Relaxed structures: P63/mmc MoS2(0001) on Pm-3m LaAlO3(110)

10 cells of MoS2(0001) on 4 of LaAlO3(110), with [1-100] along [1-10]; the film is strained by −2.9% and −4.9% in the plane and +2.5% along its normal. The learned potential PET-MAD placed the film on the substrate, for up to three pairs of terminations. DFT then relaxed up to 6 Å on each side of the interface, with the rest of the substrate held and the rest of the film rigid, and the same atoms of each slab alone.

The interface (28 Al, 28 La, 40 Mo, 84 O and 80 S atoms), relaxed in r2SCAN+rVV10:
260
Lattice="0 5.3384 0 -15.0994 0 0 0 0 56" pbc="T T F"
O -13.211 4.324 6.749
O -9.436 4.324 6.749
O -5.662 4.324 6.749
O -1.887 4.324 6.749
O -11.324 2.528 7.65
O -7.549 2.528 7.65
O -3.774 2.528 7.65
O 0.001 2.528 7.65
La -11.324 5.275 7.714
La -7.549 5.275 7.714
La -3.774 5.275 7.714
La 0.001 5.275 7.714
Al -13.21 2.824 7.823
Al -9.435 2.824 7.823
Al -5.661 2.824 7.823
Al -1.886 2.824 7.823
O -13.21 1.278 8.958
O -9.435 1.278 8.958
O -5.661 1.278 8.958
O -1.886 1.278 8.958
O -13.212 3.895 9.275
O -9.437 3.895 9.275
O -5.662 3.895 9.275
O -1.887 3.895 9.275
Al -13.211 0.003 10.433
O -11.324 0.019 10.434
Al -9.436 0.003 10.433
O -7.549 0.019 10.434
Al -5.661 0.003 10.433
O -3.775 0.019 10.434
Al -1.887 0.003 10.433
O 0 0.019 10.434
La -11.326 2.647 10.459
La -7.551 2.647 10.459
La -3.777 2.647 10.459
La -0.002 2.647 10.459
O -13.211 1.38 11.727
O -9.436 1.38 11.727
O -5.662 1.38 11.727
O -1.887 1.38 11.727
O -13.21 4.064 11.842
O -9.435 4.064 11.842
O -5.66 4.064 11.842
O -1.885 4.064 11.842
La -11.325 0 13.11
La -7.55 0 13.11
La -3.775 0 13.11
La 0 0 13.11
Al -13.212 2.669 13.11
O -11.325 2.669 13.11
Al -9.437 2.669 13.11
O -7.55 2.669 13.11
Al -5.662 2.669 13.11
O -3.775 2.669 13.11
Al -1.887 2.669 13.11
O 0 2.669 13.11
O -13.212 1.335 14.444
O -9.437 1.335 14.444
O -5.662 1.335 14.444
O -1.887 1.335 14.444
O -13.212 4.004 14.444
O -9.437 4.004 14.444
O -5.662 4.004 14.444
O -1.887 4.004 14.444
Al -13.212 0 15.779
O -11.325 0 15.779
Al -9.437 0 15.779
O -7.55 0 15.779
Al -5.662 0 15.779
O -3.775 0 15.779
Al -1.887 0 15.779
O 0 0 15.779
La -11.325 2.669 15.779
La -7.55 2.669 15.779
La -3.775 2.669 15.779
La 0 2.669 15.779
O -13.212 1.335 17.113
O -9.437 1.335 17.113
O -5.662 1.335 17.113
O -1.887 1.335 17.113
O -13.212 4.004 17.113
O -9.437 4.004 17.113
O -5.662 4.004 17.113
O -1.887 4.004 17.113
La -11.325 0 18.448
La -7.55 0 18.448
La -3.775 0 18.448
La 0 0 18.448
Al -13.212 2.669 18.448
O -11.325 2.669 18.448
Al -9.437 2.669 18.448
O -7.55 2.669 18.448
Al -5.662 2.669 18.448
O -3.775 2.669 18.448
Al -1.887 2.669 18.448
O 0 2.669 18.448
O -13.211 4.075 19.715
O -9.436 4.075 19.717
O -5.663 4.075 19.718
O -1.889 4.075 19.715
O -13.211 1.394 19.849
O -9.435 1.394 19.855
O -5.664 1.394 19.856
O -1.889 1.394 19.851
Al -13.213 0.004 21.134
O -11.326 0.029 21.14
Al -9.438 0.001 21.138
Al -5.662 0 21.139
O -3.774 0.028 21.144
Al -1.886 0.003 21.135
O 0 0.028 21.133
La -11.328 2.649 21.104
La -7.55 2.647 21.109
La -3.772 2.648 21.106
La 0.001 2.65 21.102
O -7.55 0.025 21.151
O -13.215 3.883 22.274
O -9.444 3.88 22.279
O -5.658 3.879 22.281
O -1.882 3.882 22.275
O -13.217 1.271 22.627
O -9.444 1.261 22.637
O -5.659 1.258 22.639
O -1.88 1.268 22.629
Al -13.214 2.831 23.73
Al -9.441 2.818 23.728
Al -5.66 2.815 23.728
Al -1.884 2.828 23.729
O -15.098 2.541 23.917
O -11.333 2.535 23.906
O -7.552 2.529 23.886
O -3.767 2.532 23.898
La -11.325 5.31 23.884
La -7.55 5.295 23.896
La -3.775 5.304 23.887
La 0 5.319 23.88
O -13.21 4.33 24.786
O -9.433 4.289 24.805
O -5.665 4.279 24.81
O -1.892 4.32 24.79
S -14.985 0.476 27.331
S -11.958 0.487 27.336
S -8.938 0.512 27.35
S -2.912 0.494 27.341
S -5.927 0.517 27.353
S -13.476 3.119 27.358
S -10.46 3.141 27.354
S -4.409 3.149 27.353
S -1.39 3.124 27.357
S -7.435 3.16 27.351
Mo -13.472 4.907 28.925
Mo -10.45 4.924 28.934
Mo -7.433 4.937 28.941
Mo -4.418 4.929 28.937
Mo -1.397 4.911 28.927
Mo -14.984 2.242 28.958
Mo -11.963 2.251 28.958
Mo -8.944 2.27 28.957
Mo -5.924 2.274 28.958
Mo -2.905 2.257 28.958
S -14.983 0.459 30.531
S -11.967 0.467 30.533
S -8.946 0.487 30.54
S -5.923 0.49 30.542
S -2.901 0.473 30.536
S -13.475 3.149 30.548
S -1.392 3.152 30.549
S -10.457 3.161 30.55
S -7.435 3.171 30.552
S -4.412 3.165 30.551
S -14.984 2.254 33.687
S -11.964 2.254 33.687
S -8.944 2.254 33.687
S -5.924 2.254 33.687
S -2.904 2.254 33.687
S -13.474 4.923 33.687
S -10.454 4.923 33.687
S -7.434 4.923 33.687
S -4.414 4.923 33.687
S -1.394 4.923 33.687
Mo -14.984 0.48 35.282
Mo -11.964 0.48 35.282
Mo -8.944 0.48 35.282
Mo -5.924 0.48 35.282
Mo -2.904 0.48 35.282
Mo -13.474 3.149 35.282
Mo -10.454 3.149 35.282
Mo -7.434 3.149 35.282
Mo -4.414 3.149 35.282
Mo -1.394 3.149 35.282
S -14.983 2.254 36.877
S -11.963 2.254 36.877
S -8.943 2.254 36.877
S -5.923 2.254 36.877
S -2.904 2.254 36.877
S -13.473 4.924 36.877
S -10.453 4.924 36.877
S -7.434 4.924 36.877
S -4.414 4.924 36.877
S -1.394 4.924 36.877
S -14.983 0.476 40.046
S -11.963 0.476 40.046
S -8.943 0.476 40.046
S -5.923 0.476 40.046
S -2.904 0.476 40.046
S -13.473 3.145 40.046
S -10.453 3.145 40.046
S -7.433 3.145 40.046
S -4.413 3.145 40.046
S -1.393 3.145 40.046
Mo -14.983 2.249 41.64
Mo -11.963 2.249 41.64
Mo -8.943 2.249 41.64
Mo -5.923 2.249 41.64
Mo -2.904 2.249 41.64
Mo -13.473 4.918 41.64
Mo -10.453 4.918 41.64
Mo -7.434 4.918 41.64
Mo -4.414 4.918 41.64
Mo -1.394 4.918 41.64
S -14.983 0.476 43.235
S -11.963 0.476 43.235
S -8.943 0.476 43.235
S -5.923 0.476 43.235
S -2.903 0.476 43.235
S -13.473 3.146 43.235
S -10.453 3.146 43.235
S -7.433 3.146 43.235
S -4.413 3.146 43.235
S -1.393 3.146 43.235
S -14.997 2.227 46.27
S -11.977 2.227 46.27
S -8.957 2.227 46.27
S -5.938 2.227 46.27
S -2.918 2.227 46.27
S -13.487 4.896 46.27
S -10.467 4.896 46.27
S -7.447 4.896 46.27
S -4.428 4.896 46.27
S -1.408 4.896 46.27
Mo -14.997 0.452 47.865
Mo -11.977 0.452 47.865
Mo -8.957 0.452 47.865
Mo -5.938 0.452 47.865
Mo -2.918 0.452 47.865
Mo -13.487 3.122 47.865
Mo -10.467 3.122 47.865
Mo -7.447 3.122 47.865
Mo -4.428 3.122 47.865
Mo -1.408 3.122 47.865
S -14.996 2.228 49.462
S -11.976 2.228 49.462
S -8.956 2.228 49.462
S -5.936 2.228 49.462
S -2.916 2.228 49.462
S -13.486 4.897 49.462
S -10.466 4.897 49.462
S -7.446 4.897 49.462
S -4.426 4.897 49.462
S -1.406 4.897 49.462

The strained slab of P63/mmc MoS2(0001) alone (40 Mo and 80 S atoms), relaxed in r2SCAN+rVV10:
120
Lattice="0 5.3384 0 -15.0994 0 0 0 0 35.84" pbc="T T F"
S -14.968 0.507 6.919
S -11.949 0.508 6.918
S -8.928 0.507 6.918
S -5.909 0.507 6.919
S -2.889 0.508 6.919
S -13.458 3.177 6.919
S -10.438 3.177 6.919
S -7.418 3.176 6.919
S -4.399 3.177 6.919
S -1.379 3.176 6.919
Mo -14.969 2.28 8.514
Mo -11.949 2.28 8.514
Mo -8.929 2.28 8.514
Mo -5.91 2.28 8.515
Mo -2.89 2.28 8.515
Mo -13.46 4.949 8.514
Mo -10.44 4.95 8.514
Mo -7.42 4.949 8.515
Mo -4.4 4.949 8.515
Mo -1.38 4.949 8.515
S -14.969 0.509 10.11
S -11.949 0.51 10.109
S -8.929 0.509 10.11
S -5.91 0.509 10.11
S -2.89 0.509 10.11
S -13.459 3.178 10.109
S -10.439 3.179 10.109
S -7.419 3.178 10.109
S -4.399 3.178 10.11
S -1.379 3.178 10.11
S -14.979 2.254 13.147
S -11.959 2.254 13.147
S -8.939 2.254 13.147
S -5.919 2.254 13.147
S -2.899 2.254 13.147
S -13.469 4.924 13.147
S -10.449 4.924 13.147
S -7.429 4.924 13.147
S -4.409 4.924 13.147
S -1.389 4.924 13.147
Mo -14.979 0.48 14.742
Mo -11.959 0.48 14.742
Mo -8.939 0.48 14.742
Mo -5.919 0.48 14.742
Mo -2.899 0.48 14.742
Mo -13.469 3.15 14.742
Mo -10.449 3.15 14.742
Mo -7.429 3.15 14.742
Mo -4.409 3.15 14.742
Mo -1.389 3.15 14.742
S -14.978 2.255 16.337
S -11.958 2.255 16.337
S -8.938 2.255 16.337
S -5.919 2.255 16.337
S -2.899 2.255 16.337
S -13.468 4.924 16.337
S -10.448 4.924 16.337
S -7.429 4.924 16.337
S -4.409 4.924 16.337
S -1.389 4.924 16.337
S -14.978 0.476 19.505
S -11.958 0.476 19.505
S -8.938 0.476 19.505
S -5.918 0.476 19.505
S -2.899 0.476 19.505
S -13.468 3.145 19.505
S -10.448 3.145 19.505
S -7.428 3.145 19.505
S -4.409 3.145 19.505
S -1.389 3.145 19.505
Mo -14.978 2.249 21.1
Mo -11.958 2.249 21.1
Mo -8.938 2.249 21.1
Mo -5.919 2.249 21.1
Mo -2.899 2.249 21.1
Mo -13.468 4.918 21.1
Mo -10.448 4.918 21.1
Mo -7.429 4.918 21.1
Mo -4.409 4.918 21.1
Mo -1.389 4.918 21.1
S -14.978 0.477 22.695
S -11.958 0.477 22.695
S -8.938 0.477 22.695
S -5.918 0.477 22.695
S -2.898 0.477 22.695
S -13.468 3.146 22.695
S -10.448 3.146 22.695
S -7.428 3.146 22.695
S -4.408 3.146 22.695
S -1.388 3.146 22.695
S -14.992 2.227 25.73
S -11.972 2.227 25.73
S -8.953 2.227 25.73
S -5.933 2.227 25.73
S -2.913 2.227 25.73
S -13.482 4.896 25.73
S -10.463 4.896 25.73
S -7.443 4.896 25.73
S -4.423 4.896 25.73
S -1.403 4.896 25.73
Mo -14.992 0.452 27.325
Mo -11.972 0.452 27.325
Mo -8.953 0.452 27.325
Mo -5.933 0.452 27.325
Mo -2.913 0.452 27.325
Mo -13.482 3.122 27.325
Mo -10.463 3.122 27.325
Mo -7.443 3.122 27.325
Mo -4.423 3.122 27.325
Mo -1.403 3.122 27.325
S -14.991 2.228 28.922
S -11.971 2.228 28.922
S -8.951 2.228 28.922
S -5.931 2.228 28.922
S -2.912 2.228 28.922
S -13.481 4.897 28.922
S -10.461 4.897 28.922
S -7.441 4.897 28.922
S -4.421 4.897 28.922
S -1.401 4.897 28.922
